Relaxed structures: Ia-3 In2O3(100) on Aea2 Si2CN4(100)

1 cell of In2O3(100) on 3 of Si2CN4(100), with [001] along [01-3]; the film is strained by +1.1% and −2.9% in the plane and +1.0% along its normal. The learned potential PET-MAD placed the film on the substrate, for up to three pairs of terminations. DFT then relaxed up to 6 Å on each side of the interface, with the rest of the substrate held and the rest of the film rigid, and the same atoms of each slab alone.

The strained slab of Ia-3 In2O3(100) alone (64 In and 96 O atoms), relaxed in r2SCAN+rVV10:
160
Lattice="7.2527 6.9684 0 -7.2527 6.9684 0 0 0 35.84" pbc="T T F"
O -2.728 10.766 6.609
O 0.71 10.831 6.609
In 3.003 4.134 7.813
In 2.233 10.494 7.812
In -1.009 10.798 7.8
In -1.009 3.83 8.316
O 1.095 3.451 8.536
O -3.112 4.209 8.535
O 2.648 5.876 8.883
O 2.588 8.752 8.883
O -0.922 8.871 8.88
O -1.095 12.725 8.88
O -1.172 2.107 9.393
O -0.845 5.552 9.393
O -3.013 10.685 9.462
O 0.995 10.912 9.461
In 4.44 5.688 10.136
In 0.795 8.94 10.136
In 1.122 5.413 10.201
In 4.114 9.214 10.2
In 0.733 2.157 10.292
In -2.75 5.503 10.292
In -2.412 8.986 10.343
In 0.395 12.611 10.343
O -4.747 5.566 11.153
O -4.523 9.063 11.154
O 0.731 7.139 11.278
O 4.504 7.489 11.278
O 0.491 3.799 11.585
O -2.507 3.86 11.585
O -2.533 7.187 11.552
O -6.736 7.44 11.551
O 2.803 5.345 11.677
O 2.432 9.283 11.676
O -0.813 9.375 11.676
O -1.204 12.222 11.676
In -4.635 7.314 12.413
In 2.617 7.314 12.489
In 2.384 3.629 12.788
In 5.964 7.088 12.797
In -0.729 7.54 12.797
In 2.851 10.999 12.786
In -1.008 3.829 13.126
In -1.009 10.798 13.194
O -0.832 1.832 13.946
O 4.163 4 13.903
O -1.182 5.827 13.947
O 1.073 10.63 13.903
O -4.52 5.892 14.011
O 4.1 7.235 14.004
O 1.135 7.394 14.005
O -4.749 8.735 14.012
O -2.89 3.664 14.351
O 0.873 3.997 14.353
O -1.172 8.986 14.382
O -0.845 12.611 14.382
In -3.077 9.284 15.332
In 1.059 12.312 15.332
In 0.805 2.087 15.358
In -2.823 5.572 15.357
In 4.431 5.572 15.358
In 0.548 5.8 15.384
In 4.686 8.829 15.384
In 0.804 9.057 15.358
O 2.454 5.502 16.333
O 2.781 9.126 16.334
O -6.515 7.148 16.363
O -2.755 7.481 16.363
O -0.895 2.408 16.703
O -1.124 5.251 16.704
O 0.475 10.718 16.713
O -2.491 10.879 16.71
O -4.46 5.316 16.769
O 4.7 7.147 16.812
O 0.537 7.483 16.812
O -4.809 9.312 16.769
In -4.636 7.314 17.6
In 2.617 7.313 17.563
In 2.87 4.055 17.925
In -1.262 7.089 17.915
In 6.497 7.538 17.915
In 2.365 10.573 17.927
In -1.01 10.797 18.241
In -1.009 3.83 18.278
O 1.073 3.662 19.029
O -3.089 4 19.029
O 2.732 5.892 19.137
O -3.152 7.235 19.13
O -6.118 7.394 19.131
O 2.504 8.735 19.138
O -0.832 8.8 19.072
O -1.182 12.795 19.073
O -1.172 2.017 19.508
O -0.845 5.642 19.508
O -2.89 10.633 19.477
O 0.873 10.965 19.479
In 0.804 2.088 20.484
In 1.059 5.343 20.458
In -2.822 5.572 20.484
In 4.43 5.572 20.483
In -2.567 8.829 20.509
In 0.804 9.056 20.484
In 4.176 9.284 20.458
In 0.548 12.768 20.51
O -4.799 5.502 21.459
O 0.737 7.148 21.489
O 4.498 7.481 21.489
O -4.471 9.126 21.459
O 0.475 3.749 21.839
O -2.491 3.91 21.836
O -0.895 9.376 21.829
O -1.124 12.22 21.83
O 0.537 0.515 21.938
O 2.793 5.316 21.895
O -2.553 7.147 21.938
O 2.444 9.312 21.894
In -4.634 7.314 22.643
In 2.617 7.314 22.711
In 2.341 3.601 23.038
In 6.009 7.115 23.047
In -0.775 7.513 23.048
In 2.896 11.027 23.037
In -1.009 3.83 23.346
In -1.009 10.799 23.422
O -0.821 1.862 24.17
O -1.194 5.798 24.173
O -4.44 5.889 24.16
O -4.828 8.739 24.162
O 1.125 7.34 24.272
O 4.11 7.29 24.27
O 1.086 10.675 24.291
O -3.104 10.927 24.291
O -2.896 3.66 24.563
O 0.881 4.002 24.563
O -1.128 9.04 24.686
O -0.89 12.56 24.684
In 4.367 5.634 25.549
In 0.866 8.997 25.548
In -3.228 9.129 25.496
In 1.212 12.471 25.494
In 0.488 5.723 25.64
In 4.748 8.905 25.639
In 0.819 2.204 25.7
In -2.836 5.456 25.703
O -6.591 7.207 26.409
O -2.676 7.425 26.408
O 2.455 5.559 26.465
O 2.78 9.081 26.464
O -0.979 2.392 26.956
O -1.035 5.273 26.959
O -4.552 5.375 26.957
O -4.718 9.26 26.957
O 4.718 6.944 27.305
O 0.516 7.692 27.309
In 2.616 7.319 27.474
In -0.614 0.659 28.038
In -1.403 7.007 28.038
In -4.636 7.317 28.01
O -6.341 7.298 29.24
O -2.929 7.33 29.241

The interface (21 C, 64 In, 84 N, 96 O and 42 Si atoms), relaxed in r2SCAN+rVV10:
307
Lattice="7.2527 6.9684 0 -7.2527 6.9684 0 0 0 56" pbc="T T F"
N -0.733 2.68 7.605
N -3.151 9.649 7.605
N 1.685 9.649 7.605
N -5.366 7.804 8.03
N -0.531 7.804 8.03
N 4.304 7.804 8.03
Si -2.223 2.332 8.098
N -4.987 5.424 8.091
N -0.152 5.425 8.091
N 4.683 5.424 8.091
C -5.122 6.603 8.061
C -0.287 6.603 8.061
C 4.548 6.603 8.061
Si -4.64 9.3 8.098
Si 0.195 9.3 8.098
Si -0.022 3.79 8.621
Si -2.439 10.758 8.621
Si 2.396 10.758 8.621
N -3.172 3.497 8.897
N 1.663 3.497 8.897
N -0.755 10.465 8.897
N -0.738 3.741 10.236
N -3.155 10.709 10.236
N 1.68 10.709 10.236
Si -2.417 4.102 10.355
Si 2.419 4.102 10.355
Si 0.001 11.07 10.355
N -2.688 5.763 10.539
N 2.147 5.763 10.539
N -0.27 12.732 10.539
C -2.635 6.93 10.838
C 2.201 6.93 10.838
C 7.036 6.93 10.838
N -0.228 1.131 11.124
N -2.646 8.1 11.124
N 2.189 8.1 11.124
Si 0.004 2.788 11.464
Si -2.413 9.756 11.464
Si 2.422 9.756 11.464
N -3.163 3.189 11.623
N 1.672 3.189 11.623
N -0.746 10.158 11.623
N -0.737 3.167 12.974
N -3.154 10.136 12.974
N 1.681 10.136 12.974
Si -2.412 2.816 13.129
Si 2.423 2.816 13.129
Si 0.005 9.784 13.129
N -5.109 8.164 13.513
N -0.274 8.164 13.513
N 4.561 8.164 13.513
C -5.077 6.968 13.654
C -0.242 6.968 13.654
C 4.593 6.968 13.654
N -5.109 5.772 13.796
N -0.274 5.772 13.796
N 4.561 5.772 13.796
Si 0.005 4.153 14.18
Si -2.412 11.121 14.18
Si 2.423 11.121 14.18
N -3.154 3.801 14.335
N 1.681 3.801 14.335
N -0.737 10.769 14.335
N -0.737 3.801 15.698
N -3.154 10.769 15.698
N 1.681 10.769 15.698
Si -2.412 4.153 15.852
Si 2.423 4.153 15.852
Si 0.005 11.121 15.852
N -2.692 5.772 16.237
N 2.144 5.772 16.237
N -0.274 12.741 16.237
C -2.66 6.968 16.378
C 2.175 6.968 16.378
C 7.01 6.968 16.378
N -0.274 1.196 16.519
N -2.692 8.164 16.519
N 2.144 8.164 16.519
Si 0.005 2.816 16.904
Si -2.412 9.784 16.904
Si 2.423 9.784 16.904
N -3.154 3.167 17.058
N 1.681 3.167 17.058
N -0.737 10.136 17.058
N -0.737 3.167 18.421
N -3.154 10.136 18.421
N 1.681 10.136 18.421
Si -2.412 2.816 18.576
Si 2.423 2.816 18.576
Si 0.005 9.784 18.576
N -5.109 8.164 18.96
N -0.274 8.164 18.96
N 4.561 8.164 18.96
C -5.077 6.968 19.101
C -0.242 6.968 19.101
C 4.593 6.968 19.101
N -5.109 5.772 19.242
N -0.274 5.772 19.242
N 4.561 5.772 19.242
Si 0.005 4.153 19.627
Si -2.412 11.121 19.627
Si 2.423 11.121 19.627
N -3.154 3.801 19.781
N 1.681 3.801 19.781
N -0.737 10.769 19.781
N -3.178 10.749 21.116
N 1.681 10.755 21.119
N -0.734 3.776 21.175
Si 2.403 4.15 21.298
Si -2.402 4.189 21.299
Si 0.017 11.177 21.279
N -2.594 5.862 21.541
N -0.218 12.829 21.633
N 2.153 5.787 21.699
C -2.613 7.022 21.852
C 2.196 6.972 21.921
C 6.989 7.021 21.971
N -2.701 8.182 22.184
N 2.19 8.158 22.156
N -0.355 1.204 22.331
Si -2.404 9.845 22.357
Si 2.434 9.824 22.365
Si -0.054 2.885 22.517
N 1.662 3.118 22.489
N -0.736 10.184 22.46
N -3.151 3.277 22.567
N -4.676 6.24 23.747
N -3.16 10.394 23.799
N 1.633 10.423 23.776
Si 2.438 3.099 24.012
Si -0.02 10.039 24.024
N -0.754 3.395 24.059
Si -2.452 3.06 24.191
C -4.738 7.32 24.246
N -0.385 6.07 24.548
Si -4.763 4.688 24.591
C -0.275 7.267 24.59
N 4.54 8.384 24.63
N -0.224 8.477 24.643
C 4.47 7.203 24.836
N -4.803 8.434 24.82
N 1.726 4.201 25.007
N -0.813 11.14 25.032
N 4.33 6.017 25.092
Si -2.484 11.319 25.072
N -3.292 4.125 25.205
Si 0.064 4.532 25.189
O 1.712 12.138 25.93
O -3.055 10.725 26.503
O 0.054 4.669 26.838
In -0.152 11.807 26.815
In -4.089 8.501 26.944
In 2.285 4.686 26.953
In -4.14 4.179 27.22
O -4.769 6.875 28.032
O 6.259 6.157 28.067
O -2.369 8.258 28.107
O 2.819 9.261 28.13
O -1.001 2.008 28.313
O 2.429 2.997 28.346
O 2.668 6.079 28.417
O 1.096 11.396 28.432
O -2.745 4.663 28.613
In -2.662 2.671 29.348
In 0.496 2.904 29.29
In 4.669 6.146 29.327
In -6.394 6.38 29.352
In -3.031 6.536 29.358
In 0.957 6.224 29.541
In -2.806 9.737 29.475
In 1.297 9.668 29.528
O -1.004 6.249 30.301
O -0.732 9.869 30.322
O 0.995 1.245 30.457
O 4.357 7.78 30.477
O 4.179 4.473 30.648
O 1.193 4.51 30.706
O -4.693 5.986 30.738
O 1.162 7.893 30.774
O 2.892 10.083 30.835
O -0.765 13.03 30.807
O -1.137 3.027 30.91
O -2.98 8.175 30.901
In -0.923 1.051 31.643
In -0.92 8.044 31.588
In -1.154 11.322 31.944
In -0.696 4.744 31.964
In -4.816 7.79 31.958
In 2.97 8.276 31.992
In 2.693 4.531 32.277
In -4.537 4.575 32.306
O -2.472 4.383 33.059
O 2.523 6.551 33.101
O -4.379 9.524 33.103
O 0.618 11.689 33.059
O 0.556 0.988 33.16
O -0.813 6.616 33.168
O 4.843 8.116 33.16
O -1.041 9.459 33.167
O 0.818 4.386 33.509
O 4.581 4.718 33.507
O -4.389 6.365 33.538
O 2.536 9.708 33.538
In 1.143 2.582 34.539
In -2.74 2.81 34.514
In -2.485 6.067 34.488
In -6.366 6.294 34.513
In 0.886 6.295 34.513
In 4.258 6.522 34.539
In -2.739 9.779 34.513
In 0.632 10.008 34.487
O -0.763 2.881 35.489
O 6.162 6.225 35.489
O -2.807 7.87 35.519
O 0.954 8.203 35.519
O 2.815 3.131 35.86
O -3.07 4.472 35.866
O -0.753 6.039 35.924
O 2.586 5.974 35.859
O -1.102 10.034 35.925
O 1.216 11.601 35.869
O -6.098 7.868 35.968
O 4.244 8.204 35.968
In -0.926 1.069 36.719
In -0.926 8.037 36.756
In -1.179 4.327 37.081
In 2.447 7.813 37.07
In -4.3 8.262 37.07
In -0.674 11.746 37.083
In -4.552 4.554 37.397
In 2.7 4.553 37.434
O 0.618 4.721 38.185
O -4.73 6.551 38.227
O 2.873 9.524 38.228
O -2.472 11.351 38.185
O -1.041 2.491 38.293
O 6.44 6.616 38.293
O 0.556 7.956 38.286
O -2.409 8.116 38.285
O -2.672 4.718 38.633
O 0.818 11.354 38.635
O 2.536 2.74 38.663
O 2.863 6.365 38.664
In -2.739 2.81 39.639
In 0.632 3.039 39.613
In 4.768 6.067 39.614
In -6.366 6.295 39.639
In 0.887 6.294 39.639
In -2.74 9.778 39.639
In -2.995 6.522 39.665
In 1.143 9.551 39.665
O 0.954 1.235 40.645
O -1.09 6.224 40.615
O 4.446 7.87 40.645
O -0.763 9.849 40.614
O 4.182 4.472 40.992
O 1.216 4.633 40.995
O -4.667 5.974 40.985
O 2.815 10.1 40.986
O -1.102 3.066 41.051
O 1.154 7.868 41.093
O -3.009 8.204 41.094
O -0.753 13.007 41.05
In -0.927 8.009 41.836
In -0.939 1.09 41.881
In -0.64 4.766 42.233
In -4.819 7.869 42.162
In 2.948 8.256 42.179
In -1.201 11.273 42.173
In 2.718 4.443 42.514
In -4.534 4.582 42.53
O 2.572 6.481 43.238
O -2.491 4.459 43.292
O -1.087 9.435 43.345
O 0.54 1.107 43.397
O -4.28 9.465 43.379
O 0.632 11.715 43.368
O -0.748 6.58 43.487
O 4.817 8.184 43.498
O 4.614 4.649 43.688
O 0.843 4.33 43.784
O -4.462 6.419 43.786
O 2.538 9.772 43.77
In -2.565 6.292 44.63
In 4.282 6.419 44.649
In 0.553 9.934 44.554
In -6.459 6.399 44.661
In -2.822 2.907 44.774
In 1.055 6.204 44.775
In 1.387 2.567 44.919
In -2.656 9.868 45.019
O 1.095 8.189 45.505
O 6.128 6.233 45.577
O -0.698 2.909 45.728
O -2.333 7.888 45.89
O 2.875 3.371 46.045
O -3.016 4.677 46.015
O 2.826 6.151 46.068
O -0.815 10.229 46.099
O -6.169 7.771 46.248
In -0.932 0.995 46.621
O -0.047 6.106 46.704
O 4.34 8.635 46.692
In -1.187 4.537 46.853
In -0.57 8.293 46.959
In 2.441 7.828 47.178
O 0.931 8.358 48.375

The strained slab of Ia-3 In2O3(100) alone (64 In and 96 O atoms), relaxed in r2SCAN+rVV10:
160
Lattice="7.2527 6.9684 0 -7.2527 6.9684 0 0 0 35.84" pbc="T T F"
O 2.829 2.99 6.653
O 1.016 11.575 6.671
In -4.13 8.372 7.843
In -0.563 11.93 7.854
In 2.633 4.416 8.093
In 2.485 11.411 8.092
O -4.818 6.636 8.708
O -2.346 11.3 8.702
O 0.561 4.553 8.838
O 6.403 6.762 8.934
O -2.337 8.068 8.911
O 2.644 9.394 8.897
O -2.93 4.603 9.134
O 2.804 6.156 9.216
O 2.624 2.731 9.49
O 0.781 11.426 9.479
In 4.737 6.081 10.123
In 0.936 6.123 10.205
In -6.399 6.416 10.241
In -2.964 6.452 10.15
In -2.626 9.733 10.237
In 4.308 9.771 10.187
In 0.696 3.063 10.274
In 1.168 9.59 10.358
O -1.064 6.155 11.149
O 4.395 7.873 11.201
O -0.719 9.789 11.245
O 0.927 1.285 11.297
O -1.171 3.046 11.429
O -4.663 5.981 11.535
O 1.153 7.78 11.526
O 4.221 4.453 11.558
O 1.203 4.591 11.68
O -2.965 8.14 11.702
O 2.782 10.067 11.672
O -0.779 13.033 11.67
In -0.959 1.064 12.448
In -0.941 7.97 12.416
In -0.697 4.726 12.773
In -4.774 7.787 12.765
In 2.942 8.211 12.781
In -1.179 11.298 12.781
In 2.736 4.508 13.109
In -4.571 4.561 13.147
O -2.475 4.348 13.884
O 2.52 6.516 13.926
O -4.382 9.49 13.927
O 0.615 11.655 13.884
O 0.553 0.954 13.985
O -0.816 6.582 13.992
O 4.841 8.082 13.984
O -1.044 9.425 13.992
O 0.815 4.351 14.334
O 4.578 4.684 14.332
O -4.392 6.331 14.363
O 2.533 9.674 14.362
In -2.743 2.776 15.338
In -2.487 6.032 15.312
In -6.369 6.26 15.338
In 0.884 6.261 15.338
In -2.742 9.744 15.338
In 0.629 9.973 15.312
In 1.14 2.548 15.364
In 4.255 6.487 15.364
O -0.766 2.846 16.313
O 6.159 6.19 16.314
O -2.81 7.836 16.344
O 0.951 8.169 16.344
O 2.812 3.097 16.685
O -3.073 4.438 16.691
O 2.583 5.94 16.684
O -0.755 6.004 16.749
O -1.104 10 16.75
O 1.213 11.567 16.694
O -6.101 7.833 16.792
O 4.241 8.17 16.793
In -0.929 1.035 17.543
In -0.929 8.003 17.581
In -1.182 4.293 17.905
In 2.444 7.779 17.895
In -4.302 8.228 17.895
In -0.677 11.712 17.908
In -4.554 4.519 18.222
In 2.697 4.518 18.259
O 0.615 4.687 19.01
O -2.475 11.317 19.01
O -1.044 2.456 19.117
O -4.733 6.516 19.052
O 6.437 6.582 19.118
O 0.554 7.922 19.111
O -2.412 8.082 19.11
O 2.871 9.49 19.053
O 2.533 2.706 19.488
O -2.675 4.684 19.458
O 2.861 6.331 19.488
O 0.815 11.32 19.459
In 0.629 3.005 20.438
In 4.765 6.032 20.438
In -2.742 2.776 20.463
In -6.369 6.261 20.464
In 0.884 6.26 20.464
In -2.998 6.487 20.49
In 1.14 9.516 20.49
In -2.743 9.744 20.464
O -1.093 6.19 21.44
O -0.766 9.815 21.439
O 0.951 1.2 21.47
O 4.443 7.836 21.47
O 4.179 4.438 21.817
O 1.213 4.598 21.82
O -4.67 5.94 21.81
O 2.812 10.065 21.811
O -1.104 3.032 21.876
O 1.151 7.833 21.918
O -3.012 8.17 21.919
O -0.755 12.973 21.875
In -0.942 1.056 22.706
In -0.93 7.975 22.661
In -4.822 7.835 22.987
In 2.945 8.222 23.004
In -1.204 11.238 22.997
In -0.642 4.731 23.057
In 2.715 4.408 23.339
In -4.537 4.547 23.355
O -2.494 4.425 24.117
O 2.57 6.447 24.063
O 0.537 1.073 24.222
O -4.282 9.43 24.203
O -1.09 9.401 24.17
O 0.629 11.68 24.193
O -0.751 6.546 24.312
O 4.814 8.149 24.323
O 4.611 4.614 24.513
O 0.841 4.296 24.608
O -4.465 6.385 24.611
O 2.535 9.738 24.595
In 0.55 9.899 25.379
In -2.568 6.257 25.455
In -6.462 6.365 25.486
In 4.279 6.385 25.474
In -2.825 2.873 25.598
In 1.053 6.169 25.6
In 1.384 2.533 25.744
In -2.658 9.834 25.844
O 1.093 8.155 26.33
O 6.126 6.198 26.401
O -0.701 2.875 26.553
O -2.336 7.854 26.715
O -3.019 4.643 26.84
O 2.873 3.337 26.869
O 2.824 6.116 26.893
O -0.818 10.195 26.924
O -6.172 7.737 27.072
In -0.934 0.961 27.445
O -0.05 6.072 27.529
O 4.338 8.601 27.517
In -1.19 4.503 27.678
In -0.573 8.258 27.784
In 2.439 7.793 28.003
O 0.928 8.324 29.2
